Relaxed structures: Pnnm CuSe2(010) on F-43m ZnS(100)

6 cells of CuSe2(010) on 8 of ZnS(100), with [001] along [01-1]; the film is strained by +1.6% and +1.1% in the plane and −1.5% along its normal. The learned potential PET-MAD placed the film on the substrate, for up to three pairs of terminations. DFT then relaxed up to 6 Å on each side of the interface, with the rest of the substrate held and the rest of the film rigid, and the same atoms of each slab alone.

The strained slab of Pnnm CuSe2(010) alone (24 Cu and 48 Se atoms), relaxed in r2SCAN+rVV10:
72
Lattice="0 7.595 0 -15.19 0 0 0 0 24" pbc="T T F"
Se -11.243 3.792 6.669
Se -6.179 3.793 6.669
Se -1.117 3.791 6.668
Se -11.243 7.59 6.669
Se -6.18 7.591 6.668
Se -1.117 7.589 6.669
Cu -12.597 1.894 7.546
Cu -7.533 1.895 7.546
Cu -2.47 1.894 7.546
Cu -12.596 5.691 7.546
Cu -7.533 5.693 7.546
Cu -2.47 5.691 7.546
Se -14.246 3.792 7.848
Se -9.183 3.794 7.848
Se -4.12 3.792 7.849
Se -14.246 7.59 7.848
Se -9.183 7.591 7.848
Se -4.119 7.59 7.846
Se -11.63 1.894 9.811
Se -6.567 1.894 9.811
Se -1.504 1.892 9.812
Se -11.63 5.691 9.812
Se -6.567 5.691 9.811
Se -1.504 5.69 9.811
Cu -15.116 3.791 10.44
Cu -10.052 3.793 10.44
Cu -4.989 3.792 10.44
Cu -15.115 7.589 10.44
Cu -10.052 7.59 10.44
Cu -4.99 7.59 10.44
Se -13.565 1.893 11.126
Se -8.502 1.894 11.126
Se -3.439 1.893 11.126
Se -13.565 5.691 11.126
Se -8.502 5.692 11.126
Se -3.439 5.691 11.126
Se -11.032 3.789 12.84
Se -5.969 3.789 12.84
Se -0.905 3.789 12.84
Se -11.032 7.587 12.84
Se -5.969 7.587 12.84
Se -0.905 7.587 12.84
Cu -12.6 1.896 13.571
Cu -7.536 1.896 13.571
Cu -2.473 1.896 13.571
Cu -12.6 5.693 13.571
Cu -7.536 5.693 13.571
Cu -2.473 5.693 13.571
Se -14.175 3.794 14.182
Se -9.112 3.794 14.182
Se -4.049 3.794 14.182
Se -14.175 7.592 14.182
Se -9.112 7.592 14.182
Se -4.049 7.592 14.182
Se -11.749 1.893 16.087
Se -6.685 1.893 16.087
Se -1.622 1.893 16.087
Se -11.749 5.691 16.087
Se -6.685 5.691 16.087
Se -1.622 5.691 16.087
Cu -15.122 3.792 16.432
Cu -10.059 3.792 16.432
Cu -4.995 3.792 16.432
Cu -15.122 7.59 16.432
Cu -10.059 7.59 16.432
Cu -4.995 7.59 16.432
Se -13.761 1.894 17.328
Se -8.697 1.894 17.328
Se -3.634 1.894 17.328
Se -13.761 5.692 17.328
Se -8.697 5.692 17.328
Se -3.634 5.692 17.328

The interface (24 Cu, 56 S, 48 Se and 56 Zn atoms), relaxed in r2SCAN+rVV10:
184
Lattice="0 7.595 0 -15.19 0 0 0 0 46.08" pbc="T T F"
S -7.599 1.899 6.926
S -0.004 1.899 6.926
S -11.397 5.696 6.926
S -3.802 5.696 6.926
Zn -7.599 0.452 8.536
Zn -0.004 0.452 8.536
Zn -7.597 3.349 8.534
Zn -0.002 3.349 8.534
Zn -11.396 4.25 8.536
Zn -3.801 4.25 8.536
Zn -11.395 7.146 8.534
Zn -3.8 7.146 8.534
S -13.294 0.003 9.798
S -9.5 0.003 9.799
S -5.699 0.003 9.798
S -1.905 0.003 9.799
S -13.297 3.801 9.799
S -9.496 3.8 9.798
S -5.702 3.801 9.799
S -1.901 3.8 9.798
Zn -13.268 1.902 11.152
Zn -9.522 1.902 11.153
Zn -5.673 1.902 11.152
Zn -1.927 1.902 11.153
Zn -13.32 5.699 11.153
Zn -9.471 5.699 11.152
Zn -5.725 5.699 11.153
Zn -1.876 5.699 11.152
S -11.395 1.899 12.508
S -7.598 1.899 12.479
S -3.8 1.899 12.508
S -0.003 1.899 12.479
S -11.395 5.696 12.479
S -7.598 5.697 12.508
S -3.8 5.696 12.479
S -0.003 5.697 12.508
Zn -11.393 0 13.835
Zn -7.595 0 13.835
Zn -3.798 0 13.835
Zn 0 0 13.835
Zn -11.393 3.798 13.835
Zn -7.595 3.798 13.835
Zn -3.798 3.798 13.835
Zn 0 3.798 13.835
S -13.291 0 15.177
S -9.494 0 15.177
S -5.696 0 15.177
S -1.899 0 15.177
S -13.291 3.798 15.177
S -9.494 3.798 15.177
S -5.696 3.798 15.177
S -1.899 3.798 15.177
Zn -13.291 1.899 16.52
Zn -9.494 1.899 16.52
Zn -5.696 1.899 16.52
Zn -1.899 1.899 16.52
Zn -13.291 5.696 16.52
Zn -9.494 5.696 16.52
Zn -5.696 5.696 16.52
Zn -1.899 5.696 16.52
S -11.393 1.899 17.863
S -7.595 1.899 17.863
S -3.798 1.899 17.863
S 0 1.899 17.863
S -11.393 5.696 17.863
S -7.595 5.696 17.863
S -3.798 5.696 17.863
S 0 5.696 17.863
Zn -11.393 0 19.205
Zn -7.595 0 19.205
Zn -3.798 0 19.205
Zn 0 0 19.205
Zn -11.393 3.798 19.205
Zn -7.595 3.798 19.205
Zn -3.798 3.798 19.205
Zn 0 3.798 19.205
S -13.297 0 20.518
S -1.907 0 20.547
S -13.296 3.796 20.507
S -9.48 3.799 20.538
S -9.483 7.594 20.524
S -5.694 0.003 20.592
S -5.694 3.799 20.564
S -1.908 3.8 20.568
Zn -13.317 1.915 21.831
Zn -13.318 5.679 21.826
Zn -9.444 1.88 21.858
Zn -5.684 1.931 21.944
Zn -1.935 1.875 21.905
Zn -9.446 5.716 21.863
Zn -5.684 5.669 21.94
Zn -1.932 5.723 21.91
S -11.392 1.888 23.118
S -11.398 5.691 23.12
S -15.184 1.891 23.202
S -15.179 5.698 23.206
S -7.609 1.908 23.292
S -3.79 1.907 23.329
S -7.606 5.689 23.29
S -3.792 5.692 23.329
Zn -11.082 3.784 24.374
Zn -14.679 7.59 24.446
Zn -11.786 7.582 24.363
Zn -8.181 3.798 24.541
Zn -0.34 3.789 24.484
Zn -4.267 0.001 24.61
Zn -3.24 3.799 24.607
Zn -7.187 7.594 24.572
S -13.179 0.05 26.003
S -9.741 3.829 26.06
S -5.752 0.013 26.203
S -1.709 3.817 26.156
Se -3.671 1.93 28.521
Se -3.666 5.765 28.518
Se -8.649 1.924 28.558
Se -13.828 2.004 28.607
Se -13.827 5.695 28.608
Se -8.653 5.774 28.555
Cu -5.035 0.049 29.408
Cu -15.136 0.052 29.432
Cu -10.059 0.052 29.417
Cu -10.044 3.849 29.387
Cu -4.999 3.848 29.422
Cu -0.026 3.849 29.465
Se -1.619 1.937 29.718
Se -11.708 1.969 29.688
Se -11.709 5.73 29.689
Se -1.617 5.76 29.718
Se -6.643 1.936 29.797
Se -6.644 5.758 29.793
Se -14.176 0.052 31.697
Se -9.132 0.052 31.693
Se -4.054 0.05 31.7
Se -14.191 3.849 31.713
Se -9.123 3.849 31.685
Se -4.051 3.849 31.696
Cu -2.485 1.947 32.33
Cu -12.605 1.953 32.336
Cu -7.548 1.95 32.34
Cu -12.605 5.747 32.336
Cu -7.549 5.748 32.338
Cu -2.484 5.751 32.332
Se -11.07 0.052 33.008
Se -5.989 0.051 33.021
Se -0.931 0.052 33.008
Se -11.064 3.85 32.998
Se -5.991 3.85 33.016
Se -0.943 3.849 33.02
Se -13.595 1.948 34.742
Se -8.531 1.948 34.742
Se -3.468 1.948 34.742
Se -13.595 5.745 34.742
Se -8.531 5.745 34.742
Se -3.468 5.745 34.742
Cu -15.162 0.054 35.473
Cu -10.099 0.054 35.473
Cu -5.036 0.054 35.473
Cu -15.162 3.852 35.473
Cu -10.099 3.852 35.473
Cu -5.036 3.852 35.473
Se -11.675 1.952 36.084
Se -6.612 1.952 36.084
Se -1.548 1.952 36.084
Se -11.675 5.75 36.084
Se -6.612 5.75 36.084
Se -1.548 5.75 36.084
Se -14.312 0.051 37.989
Se -9.248 0.051 37.989
Se -4.185 0.051 37.989
Se -14.312 3.849 37.989
Se -9.248 3.849 37.989
Se -4.185 3.849 37.989
Cu -12.622 1.951 38.334
Cu -7.558 1.951 38.334
Cu -2.495 1.951 38.334
Cu -12.622 5.748 38.334
Cu -7.558 5.748 38.334
Cu -2.495 5.748 38.334
Se -11.26 0.053 39.23
Se -6.197 0.053 39.23
Se -1.134 0.053 39.23
Se -11.26 3.85 39.23
Se -6.197 3.85 39.23
Se -1.134 3.85 39.23
